Relaxed structures from a DFT study of these cases:
- Ge on Ga's site with added H near the interface of amorphous HfO2 on amorphous InGa3Zn2O8
- Ge on Ga's site near the interface of amorphous HfO2 on amorphous InGa3Zn2O8

They can include metastable forms and reference structures, such as a clean host or a free molecule. Learned potentials proposed many of the starting structures, and made any amorphous part.

A periodic cell (Ga29GeHf40In10O160Zn20, charge +1), relaxed in r2SCAN:
260
Lattice="11 0 0 0 11 0 0 0 25.96" pbc="T T T"
O 6.278 8.379 0.007
Ga 0.871 4.828 0.184
O 0.636 1.314 0.381
Ga 1.812 9.345 0.548
O 4.519 5.719 0.733
O 4.282 10.966 0.661
O 0.499 8.072 0.843
O 10.278 5.819 0.948
O 3.443 8.434 0.909
Zn 4.774 1.866 0.974
In 9.749 2.412 1.088
O 7.706 9.939 1.315
Zn 7.29 0.827 1.702
O 1.832 5.492 1.675
O 7.184 5.835 1.701
Zn 7.082 7.946 1.773
In 9.799 9.782 1.814
O 1.061 10.354 1.948
Ga 1.417 1.272 2.127
O 6.224 2.597 2.13
Zn 5.706 4.551 2.053
Ga 4.503 9.745 2.086
O 3.169 2.005 2.178
Ga 0.513 6.761 2.269
O 9.027 7.76 2.336
O 0.604 3.011 2.385
O 9.352 0.831 2.466
Ga 8.905 5.593 2.511
In 3.472 6.74 2.45
O 8.916 3.703 2.552
Zn 2.63 3.818 2.695
O 5.234 8.049 2.854
O 5.78 0.03 2.977
O 1.72 7.832 3.164
O 4.244 4.869 3.374
O 3.363 10.134 3.491
Zn 7.554 2.85 3.595
O 10.597 5.783 3.562
Zn 4.066 0.984 3.692
Ga 1.522 9.639 3.734
Ga 0.165 4.051 3.879
O 10.32 9.609 3.99
O 1.187 0.732 4.076
O 8.183 6.027 4.278
In 10.096 0.767 4.489
In 9.069 7.925 4.486
Ga 6.753 10.607 4.455
O 1.898 4.237 4.578
Ga 5.448 7.843 4.704
O 7.103 8.844 4.703
O 8.033 0.92 4.937
O 3.477 6.865 4.873
O 10.245 2.935 5.024
O 6.624 3.508 5.099
Ga 3.472 5.016 5.156
O 3.697 1.942 5.261
Ga 7.212 5.156 5.513
O 1.636 9.302 5.606
O 5.89 6.393 5.712
O 5.88 0.188 5.976
In 1.917 1.232 6.016
Ga 2.758 7.987 6.116
Zn 5.07 2.873 6.151
O 4.574 8.648 6.349
O 9.739 7.878 6.472
O 10.82 0.303 6.559
Ga 7.457 1.058 6.748
Zn 0.021 9.3 6.672
Ga 10.45 3.359 6.789
O 4.078 4.494 6.847
Ga 4.744 10.337 7.107
O 7.949 5.151 7.235
O 1.062 2.631 7.329
O 10.552 5.116 7.272
O 3.053 0.013 7.409
Zn 5.658 7.194 7.404
O 6.305 2.271 7.558
O 9.088 2.285 7.56
Ga 9.14 6.552 7.583
O 2.038 7.371 7.699
O 8.314 10.722 7.802
Ga 9.933 0.61 8.197
Zn 1.011 5.764 8.205
O 7.408 7.582 8.254
In 7.67 3.579 8.611
O 5.775 10.329 8.624
O 0.416 9.8 8.666
Ga 4.211 4.638 8.775
Ga 7.461 9.367 8.843
O 4.55 6.626 8.885
Ga 2.213 10.341 8.906
Zn 1.765 2.652 9.046
Zn 5.475 1.491 9.152
O 3.775 2.845 9.168
O 10.162 6.795 9.246
Ga 2.844 7.363 9.437
O 6.028 4.593 9.596
O 2.38 5.432 9.603
O 3.45 9.152 9.588
O 1.972 0.786 9.987
O 9.926 0.961 10.031
O 7.199 2.051 10.056
Ga 10.761 8.724 10.056
O 8.968 9.249 10.138
In 6.325 6.621 10.182
O 8.907 4.198 10.338
O 6.465 8.789 10.498
Ge 9.539 5.826 10.632
O 1.326 7.798 10.592
O 1.038 3.198 10.737
Ga 4.89 9.854 10.651
O 4.896 0.681 10.774
Ga 8.331 0.943 10.998
Zn 0.514 0.468 11.158
In 3.378 1.966 11.212
O 8.195 6.742 11.206
Ga 1.843 4.784 11.434
Zn 7.133 3.425 11.502
O 3.536 3.992 11.705
O 10.886 5.402 11.663
Ga 7.97 8.851 11.705
O 5.082 6.674 11.856
O 0.126 9.612 11.853
In 10.268 3.13 12.074
O 7.713 10.698 12.2
O 4.551 9.376 12.379
O 8.356 2.138 12.459
Ga 4.724 5.057 12.527
Ga 1.16 8.033 12.491
O 10.979 1.275 12.832
O 2.082 6.288 12.789
O 2.808 0.932 12.917
O 6.239 4.128 12.953
Zn 5.698 8.046 13.191
O 1.24 3.737 13.288
O 7.613 8.198 13.343
O 10.606 7.447 13.429
Zn 10.409 10.388 13.484
Zn 3.486 10.217 13.632
O 9.693 4.227 13.808
Hf 0.231 5.551 13.893
O 2.143 8.604 14.034
Hf 7.417 0.798 14.099
Hf 1.568 1.952 14.097
O 4.303 5.24 14.369
Zn 8.93 7.46 14.552
O 5.732 2.025 14.691
Hf 3.195 6.926 14.723
O 8.942 10.669 14.722
Hf 5.757 4.019 15.042
O 4.935 7.939 14.965
O 0.572 10.816 15.051
O 8.469 2.129 15.321
O 6.148 10.613 15.259
O 1.658 5.675 15.36
O 3.023 2.442 15.481
O 3.33 10.566 15.524
O 7.344 5.061 15.585
O 10.073 5.956 15.624
O 0.379 2.23 15.726
Hf 9.148 4.076 15.824
Hf 9.954 0.85 16.101
Hf 4.607 0.996 16.111
O 7.956 7.895 16.151
Hf 1.581 9.463 16.161
Hf 6.17 8.864 16.441
O 2.717 7.672 16.598
O 0.01 8.113 16.696
O 5.406 3.927 17.011
Hf 1.829 2.999 17.148
O 10.966 4.128 17.063
Hf 0.7 6.214 17.098
O 5.482 7.178 17.544
O 10.134 10.383 17.487
O 5.953 1.197 17.602
O 8.441 4.265 17.717
Hf 9.145 8.494 17.742
Hf 6.857 5.626 17.803
O 9.523 1.835 17.868
O 3.5 1.873 17.876
O 4.949 9.704 17.932
O 7.502 9.698 17.9
O 2.156 10.1 17.889
O 2.196 4.829 18.01
Hf 3.692 8.072 18.445
O 1.046 1.78 18.54
O 8.244 6.845 18.674
Hf 5.281 2.836 18.797
Hf 10.061 3.645 18.907
O 10.755 5.763 18.908
O 1.659 7.505 18.975
Hf 10.072 0.415 19.246
Hf 6.413 10.935 19.222
Hf 2.678 0.502 19.317
O 6.073 4.764 19.407
O 10.142 8.436 19.539
O 3.842 6.454 19.68
O 6.922 2.088 19.787
Hf 1.787 5.615 19.93
O 4.631 0.928 19.982
O 3.253 9.415 20.09
O 8.367 10.802 20.118
O 0.775 10.786 20.17
O 0.735 3.892 20.317
O 8.857 4.523 20.265
O 4.19 3.434 20.426
Hf 9.467 6.497 20.449
O 9.862 2.079 20.451
Hf 0.972 8.769 20.516
O 6.141 9.74 20.927
O 2.365 1.601 21.125
Hf 4.749 5.312 21.18
Hf 7.619 3.241 21.283
O 0.415 6.783 21.266
O 8.056 7.679 21.313
Hf 0.558 2.279 21.532
O 2.664 5.578 21.749
Hf 8.103 9.622 21.806
Hf 4.372 9.034 21.864
O 10.275 9.459 21.929
Hf 4.214 2 21.997
O 6.647 4.89 21.974
O 5.297 7.169 22.015
O 2.286 8.428 22.148
O 6.232 2.126 22.497
O 9.146 5.713 22.479
O 4.23 10.953 22.516
O 8.715 2.791 22.927
O 4.249 3.959 22.896
Hf 7.24 6.668 22.946
O 0.488 3.464 23.125
Hf 1.635 6.751 23.079
O 0.432 0.921 23.225
O 7.186 8.701 23.481
O 8.67 10.75 23.487
Hf 10.664 10.138 23.739
Hf 9.667 4.358 23.86
O 3.175 1.704 24.015
O 0.335 8.191 23.97
O 4.274 8.909 24.012
Hf 7.112 2.186 24.399
O 3.101 6.34 24.408
O 0.313 5.775 24.513
O 5.793 5.947 24.461
Hf 3.929 10.848 24.553
O 6.074 0.298 24.691
Hf 1.276 2.158 24.664
O 8.462 6.601 24.741
Hf 4.144 4.461 24.782
O 8.03 3.927 25.034
O 1.923 10.286 24.951
Hf 7.497 9.936 25.143
O 5.429 2.987 25.399
Hf 10.191 7.341 25.392
Hf 4.632 7.439 25.35
O 10.675 3.478 25.522
O 2.334 3.802 25.475
O 9.602 9.403 25.498
Zn 7.207 5.475 25.799
O 8.215 1.276 25.886

A periodic cell (Ga29GeHf40In10O160Zn20, charge +2, net moment 1 μB), relaxed in r2SCAN:
260
Lattice="11 0 0 0 11 0 0 0 25.96" pbc="T T T"
Ga 0.839 4.874 0.141
O 0.613 1.346 0.398
Ga 1.79 9.373 0.542
O 4.495 5.764 0.707
O 4.268 10.998 0.67
O 0.494 8.084 0.836
O 10.229 5.844 0.939
O 3.427 8.473 0.915
Zn 4.74 1.899 0.971
In 9.735 2.458 1.115
O 7.681 10.003 1.293
O 1.79 5.527 1.636
Zn 7.266 0.877 1.691
O 7.162 5.851 1.663
Zn 7.049 7.993 1.756
In 9.769 9.837 1.809
Zn 5.686 4.571 1.98
O 1.028 10.366 1.951
Ga 1.387 1.278 2.137
O 6.201 2.624 2.143
Ga 4.483 9.778 2.106
O 3.127 2.034 2.177
Ga 0.484 6.782 2.259
O 8.987 7.82 2.295
O 0.541 3.01 2.428
In 3.462 6.784 2.408
O 9.337 0.867 2.492
Ga 8.859 5.622 2.485
O 8.915 3.729 2.646
Zn 2.521 3.853 2.61
O 5.25 8.082 2.855
O 5.76 0.061 2.979
O 1.696 7.833 3.175
O 4.198 4.852 3.262
O 3.325 10.186 3.5
Zn 7.467 2.903 3.636
O 10.523 5.853 3.559
Zn 4.086 1.05 3.677
Ga 1.491 9.639 3.728
Ga 0.052 4.093 3.883
O 10.301 9.638 4.012
O 1.135 0.742 4.084
O 8.086 6.082 4.231
In 9.047 7.944 4.435
Ga 6.729 10.618 4.45
In 10.058 0.817 4.52
O 1.797 4.376 4.498
Ga 5.484 7.795 4.722
O 7.092 8.863 4.721
O 3.583 6.91 4.763
O 7.988 0.974 4.928
Ga 3.438 5.034 4.976
O 10.245 3.06 5.184
O 6.596 3.565 5.19
O 3.709 1.989 5.257
Ga 7.3 5.179 5.571
O 1.614 9.253 5.609
O 5.956 6.393 5.828
O 5.831 0.203 5.96
In 1.96 1.162 5.964
Ga 2.765 7.94 6.054
Zn 4.956 3.018 6.254
O 9.662 7.904 6.44
O 4.562 8.605 6.379
O 10.799 0.324 6.587
Zn 10.972 9.306 6.622
Ga 7.364 1.118 6.712
O 3.747 4.585 6.729
Ga 10.55 3.289 6.971
Ga 4.704 10.315 7.066
O 8.23 5.182 7.246
O 1.272 2.648 7.261
O 3.007 10.953 7.381
Zn 5.374 7.042 7.483
O 9.112 2.283 7.601
O 6.279 2.355 7.571
Zn 2.05 5.031 7.641
O 2.21 7.07 7.584
Ga 8.792 6.916 7.673
O 8.21 10.763 7.754
Ga 9.847 0.562 8.198
O 0.067 4.723 8.153
O 7.197 7.687 8.272
In 7.696 3.563 8.631
O 0.382 9.653 8.614
O 5.666 10.419 8.619
Ga 2.164 10.181 8.84
Ga 7.323 9.488 8.864
Zn 1.879 2.439 9.012
O 4.62 6.474 9.12
Zn 5.478 1.427 9.187
O 3.896 2.784 9.197
O 9.901 6.902 9.216
Ga 2.759 7.222 9.412
O 3.425 9.011 9.523
Ga 4.303 4.552 9.635
O 2.483 5.324 9.705
Ge 10.37 5.268 9.731
O 1.999 0.605 9.949
O 6.232 4.556 9.929
O 9.95 0.96 10.013
O 7.206 1.968 10.034
Ga 10.653 8.621 10.021
O 8.911 9.373 10.037
O 9.121 4.095 10.133
In 6.437 6.693 10.314
O 1.242 7.713 10.548
O 6.41 8.898 10.524
Ga 4.765 9.819 10.675
O 1.372 2.961 10.792
O 4.884 0.64 10.867
Ga 8.361 0.916 11.004
Zn 0.513 0.397 11.12
In 3.311 1.872 11.255
O 0.089 5.198 11.337
O 8.287 6.971 11.266
Zn 7.015 3.356 11.5
Ga 1.945 4.667 11.52
O 3.802 4.044 11.559
Ga 8.001 8.883 11.655
O 0.055 9.552 11.842
O 5.136 6.674 11.937
In 10.225 3.147 12.026
O 7.803 10.676 12.254
O 8.321 2.158 12.426
O 4.411 9.286 12.379
Ga 1.124 7.98 12.456
Ga 4.83 5.087 12.664
O 10.943 1.286 12.758
O 2.118 6.257 12.803
O 2.763 0.871 12.963
O 6.309 4.103 13.052
O 1.347 3.723 13.243
Zn 5.683 8.093 13.209
O 7.616 8.041 13.254
O 10.601 7.314 13.359
Zn 10.378 10.42 13.458
Zn 3.42 10.16 13.666
O 9.762 4.205 13.782
Hf 0.293 5.505 13.897
O 2.062 8.566 14.046
Hf 7.392 0.808 14.12
Hf 1.502 1.899 14.106
O 4.313 5.208 14.449
Zn 8.942 7.346 14.532
O 5.684 2.006 14.734
Hf 3.185 6.93 14.74
O 8.936 10.682 14.73
O 4.928 7.937 14.972
O 0.594 10.902 15.028
Hf 5.809 3.996 15.105
O 6.142 10.587 15.232
O 8.414 2.139 15.323
O 1.678 5.636 15.384
O 2.941 2.356 15.495
O 3.316 10.5 15.549
O 7.394 5.056 15.611
O 10.109 5.92 15.611
O 0.244 2.341 15.659
Hf 9.207 4.046 15.844
Hf 9.931 0.87 16.099
Hf 4.572 0.952 16.136
O 7.982 7.928 16.095
Hf 1.532 9.479 16.181
Hf 6.179 8.856 16.446
O 2.693 7.679 16.601
O 10.998 8.095 16.676
Hf 1.814 3.013 17.147
O 5.423 3.967 17.061
O 10.985 4.143 17.113
Hf 0.72 6.218 17.12
O 10.198 10.383 17.453
O 5.946 1.209 17.592
O 5.504 7.184 17.551
O 8.467 4.264 17.724
Hf 9.152 8.501 17.721
Hf 6.87 5.613 17.828
O 9.504 1.833 17.863
O 3.498 1.89 17.88
O 4.948 9.724 17.907
O 7.518 9.714 17.876
O 2.152 10.091 17.901
O 2.217 4.83 18.021
Hf 3.692 8.082 18.445
O 1.035 1.762 18.492
O 8.262 6.859 18.656
Hf 5.273 2.84 18.813
Hf 10.065 3.648 18.935
O 10.764 5.778 18.926
O 1.663 7.51 18.973
Hf 10.082 0.409 19.231
Hf 6.42 10.955 19.211
Hf 2.684 0.509 19.317
O 6.118 4.751 19.45
O 10.147 8.468 19.522
O 3.849 6.457 19.668
O 6.921 2.094 19.786
Hf 1.791 5.62 19.938
O 4.633 0.944 19.976
O 3.263 9.428 20.082
O 8.369 10.815 20.096
O 0.784 10.805 20.173
O 0.75 3.889 20.316
O 8.872 4.541 20.291
O 9.89 2.07 20.432
O 4.184 3.459 20.433
Hf 9.468 6.525 20.456
Hf 0.972 8.788 20.509
O 6.135 9.768 20.905
O 2.367 1.611 21.111
Hf 4.738 5.341 21.195
Hf 7.572 3.289 21.273
O 0.409 6.808 21.267
O 8.052 7.712 21.303
Hf 0.562 2.274 21.536
O 2.66 5.616 21.756
Hf 8.095 9.656 21.795
Hf 4.374 9.072 21.864
O 10.266 9.485 21.92
Hf 4.202 2.03 22.007
O 6.631 4.933 21.997
O 5.28 7.206 22.003
O 2.276 8.466 22.143
O 6.214 2.168 22.501
O 9.133 5.763 22.499
O 4.239 10.989 22.524
O 8.701 2.813 22.891
O 4.231 3.989 22.901
Hf 7.223 6.719 22.943
O 0.491 3.475 23.122
Hf 1.619 6.795 23.078
O 0.43 0.942 23.229
O 7.124 8.763 23.445
O 8.661 10.774 23.483
Hf 10.652 10.165 23.734
Hf 9.673 4.358 23.818
O 3.165 1.735 24.019
O 0.325 8.227 23.976
O 4.242 8.946 24.008
Hf 7.097 2.24 24.403
O 5.765 5.993 24.443
O 3.072 6.373 24.412
O 0.277 5.809 24.495
Hf 3.921 10.883 24.561
O 6.071 0.348 24.706
Hf 1.264 2.175 24.678
O 8.405 6.743 24.745
Hf 4.119 4.502 24.782
O 8.016 4 24.981
O 1.911 10.333 24.959
Hf 7.48 9.964 25.125
Hf 4.615 7.48 25.336
O 5.417 3.039 25.42
Hf 10.163 7.382 25.393
O 10.652 3.503 25.518
O 2.312 3.829 25.476
O 9.595 9.453 25.503
Zn 7.201 5.541 25.758
O 8.21 1.371 25.898
O 6.255 8.421 25.953

A periodic cell (Ga29GeHf40In10O160Zn20, charge +1), relaxed in HSE06:
260
Lattice="11 0 0 0 11 0 0 0 25.96" pbc="T T T"
O 6.298 8.403 -0.001
Ga 0.858 4.866 0.186
O 0.588 1.325 0.365
Ga 1.804 9.338 0.559
O 4.495 5.755 0.728
O 4.295 10.983 0.655
O 0.596 7.982 0.78
O 10.251 5.84 0.948
O 3.455 8.465 0.918
Zn 4.741 1.892 0.98
In 9.701 2.457 1.082
O 7.681 9.978 1.321
Zn 7.255 0.859 1.714
O 1.809 5.509 1.681
O 7.169 5.863 1.685
Zn 7.074 7.966 1.778
In 9.749 9.848 1.837
O 0.978 10.348 1.917
Ga 1.346 1.293 2.113
O 3.104 2.022 2.139
O 6.203 2.606 2.139
Zn 5.713 4.574 2.089
Ga 4.505 9.766 2.091
Ga 0.477 6.765 2.275
O 9.042 7.817 2.315
O 0.549 3.028 2.38
In 3.442 6.781 2.436
O 9.315 0.888 2.472
Ga 8.871 5.62 2.515
O 8.88 3.736 2.554
Zn 2.577 3.838 2.666
O 5.238 8.074 2.854
O 5.734 0.05 2.993
O 1.666 7.856 3.158
O 4.213 4.886 3.336
O 3.297 10.165 3.429
Zn 7.549 2.855 3.616
O 10.537 5.792 3.557
Zn 3.966 0.999 3.655
Ga 1.466 9.671 3.7
Ga 0.118 4.064 3.883
O 1.137 0.755 4.047
O 10.252 9.666 3.989
O 8.082 6.136 4.225
In 10.046 0.8 4.506
O 1.855 4.332 4.514
In 9.023 7.984 4.475
Ga 6.694 10.643 4.481
Ga 5.454 7.823 4.71
O 7.067 8.886 4.725
O 3.507 6.931 4.772
O 7.973 0.964 4.926
O 10.239 2.938 5.038
O 6.546 3.653 5.009
Ga 3.451 5.072 5.074
O 3.59 2.041 5.191
Ga 7.233 5.241 5.54
O 1.612 9.353 5.551
O 5.83 6.382 5.788
Zn 5.146 2.687 5.948
O 5.795 0.29 5.953
In 1.847 1.252 5.996
Ga 2.759 8.054 6.015
O 4.546 8.705 6.284
O 9.758 7.869 6.421
O 10.795 0.3 6.547
Zn 0.019 9.301 6.652
Ga 7.468 1.11 6.777
Ga 10.384 3.363 6.828
O 3.538 4.768 6.914
O 10.896 5.121 7.039
O 8.236 5.121 7.088
Ga 4.687 10.378 7.075
O 1.018 2.624 7.336
O 2.986 0.046 7.357
Ga 9.574 6.373 7.436
O 9.038 2.218 7.475
O 6.275 2.362 7.451
Zn 1.711 5.372 7.478
Zn 5.522 7.258 7.456
O 2.02 7.368 7.545
O 8.268 10.699 7.761
Ga 9.884 0.584 8.191
O 7.203 7.628 8.343
In 7.663 3.649 8.605
O 5.697 10.342 8.579
O 0.34 9.784 8.655
Ga 4.197 4.737 8.786
Ga 7.368 9.396 8.821
Ga 2.127 10.386 8.858
Zn 1.772 2.646 9.028
O 4.46 6.745 8.984
Zn 5.437 1.575 9.105
O 3.778 2.92 9.123
O 6.025 4.778 9.218
O 10.003 6.888 9.242
Ga 2.695 7.383 9.322
O 9.541 4.094 9.477
O 2.375 5.437 9.511
O 3.32 9.18 9.536
O 7.16 2.06 9.827
O 1.915 0.802 9.964
O 9.921 0.955 10.017
Ga 10.646 8.661 10.008
In 6.408 6.662 10.126
O 8.874 9.268 10.149
Ge 9.675 5.553 10.372
O 1.241 7.779 10.559
O 6.407 8.914 10.551
Ga 4.764 9.881 10.575
O 4.778 0.693 10.671
O 1.34 3.183 10.848
Ga 8.317 1.336 10.923
Zn 0.475 0.387 11.132
In 3.375 2.083 11.154
O 8.142 5.807 11.184
Ga 1.963 4.945 11.308
O 10.923 5.272 11.596
O 3.622 4.109 11.696
Ga 7.843 9.34 11.688
O 0.031 9.582 11.83
O 5.407 6.528 11.923
In 10.645 3.046 12.106
O 7.645 0.124 12.216
O 8.681 2.574 12.193
O 4.441 9.329 12.312
Ga 1.116 8.059 12.447
Zn 7.879 4.356 12.559
Ga 4.91 4.956 12.599
O 2.026 6.309 12.742
O 3.07 1.134 12.943
O 0.244 1.179 12.93
Zn 5.704 8.069 13.094
O 7.657 8.301 13.119
O 6.198 3.857 13.291
O 10.593 7.446 13.414
O 1.108 3.702 13.527
Zn 3.434 10.283 13.538
Zn 10.384 10.435 13.468
O 9.445 4.454 13.766
Hf 0.16 5.561 13.878
O 2.125 8.638 13.983
Hf 7.309 0.861 14.196
Hf 1.855 1.98 14.233
O 4.232 5.274 14.337
Zn 8.979 7.762 14.429
Hf 3.152 6.948 14.651
O 8.825 10.727 14.685
O 4.95 7.91 14.887
O 5.664 1.887 15.034
O 0.24 10.446 15.176
O 6.158 10.495 15.225
O 8.545 2.175 15.277
Hf 5.302 3.845 15.282
O 1.599 5.779 15.303
O 2.989 10.909 15.352
O 3.15 2.909 15.53
O 7.048 4.939 15.743
O 10.045 5.918 15.67
Hf 8.926 4.175 15.813
O 0.698 1.841 15.884
Hf 9.949 0.806 16.1
O 8.051 7.977 16.064
Hf 1.556 9.409 16.175
Hf 4.669 0.573 16.347
Hf 6.172 8.712 16.374
O 2.735 7.68 16.559
O 10.993 8.075 16.817
O 10.952 3.994 16.979
Hf 0.618 6.138 17.056
Hf 1.865 2.963 17.224
O 5.267 3.983 17.276
O 4.704 9.742 17.407
O 9.91 10.377 17.549
O 5.493 7.173 17.592
O 6.028 1.132 17.741
O 8.423 4.257 17.753
Hf 9.08 8.468 17.797
O 3.506 1.735 17.867
O 9.577 1.827 17.871
Hf 6.77 5.517 17.905
O 2.102 10.11 17.895
O 2.134 4.835 17.993
O 7.313 9.546 18.029
Hf 3.661 8.041 18.424
O 1.067 1.763 18.681
O 8.197 6.794 18.675
Hf 5.272 2.748 18.916
Hf 10.086 3.619 18.888
O 10.746 5.728 18.892
O 1.693 7.529 19.04
Hf 10.179 0.447 19.249
Hf 2.694 0.453 19.371
Hf 6.573 10.989 19.379
O 6.155 4.634 19.587
O 3.852 6.369 19.632
O 10.1 8.373 19.581
O 6.975 2.054 19.878
Hf 1.79 5.624 19.922
O 4.668 0.921 20.028
O 3.509 9.411 19.995
O 0.832 10.703 20.187
O 8.479 10.791 20.158
O 0.751 3.907 20.319
O 8.881 4.48 20.26
Hf 9.442 6.451 20.446
O 9.911 2.069 20.467
O 4.143 3.418 20.469
Hf 0.877 8.717 20.559
O 6.23 9.797 21.029
O 2.368 1.569 21.161
Hf 4.719 5.307 21.228
Hf 7.584 3.322 21.318
O 0.391 6.744 21.287
O 8.077 7.676 21.336
Hf 0.581 2.321 21.545
O 2.661 5.604 21.748
Hf 4.415 9.05 21.863
Hf 8.185 9.61 21.863
O 5.306 7.189 21.995
O 10.321 9.453 21.975
Hf 4.19 2.007 22.061
O 6.6 4.915 22.073
O 2.313 8.426 22.075
O 9.107 5.677 22.446
O 6.2 2.165 22.523
O 4.215 10.958 22.535
O 4.207 3.978 22.928
O 8.665 2.843 22.957
Hf 7.25 6.681 22.957
O 0.456 3.487 23.145
Hf 1.648 6.773 23.086
O 0.448 0.947 23.24
O 7.261 8.702 23.52
O 8.73 10.749 23.526
Hf 10.722 10.162 23.793
Hf 9.636 4.399 23.9
O 3.159 1.706 24.045
O 0.355 8.204 23.973
O 4.278 8.916 24.011
Hf 7.086 2.212 24.416
O 3.112 6.372 24.405
O 0.318 5.795 24.508
O 5.795 5.981 24.479
Hf 3.919 10.848 24.566
O 6.073 0.309 24.672
Hf 1.254 2.202 24.679
O 8.518 6.511 24.708
Hf 4.131 4.502 24.814
O 1.909 10.278 24.961
O 8.043 3.9 25.114
Hf 7.514 9.984 25.163
O 5.41 3.018 25.411
Hf 10.203 7.361 25.402
Hf 4.648 7.468 25.368
O 10.672 3.508 25.541
O 2.323 3.833 25.486
O 9.634 9.409 25.542
Zn 7.208 5.477 25.796
O 8.192 1.268 25.882
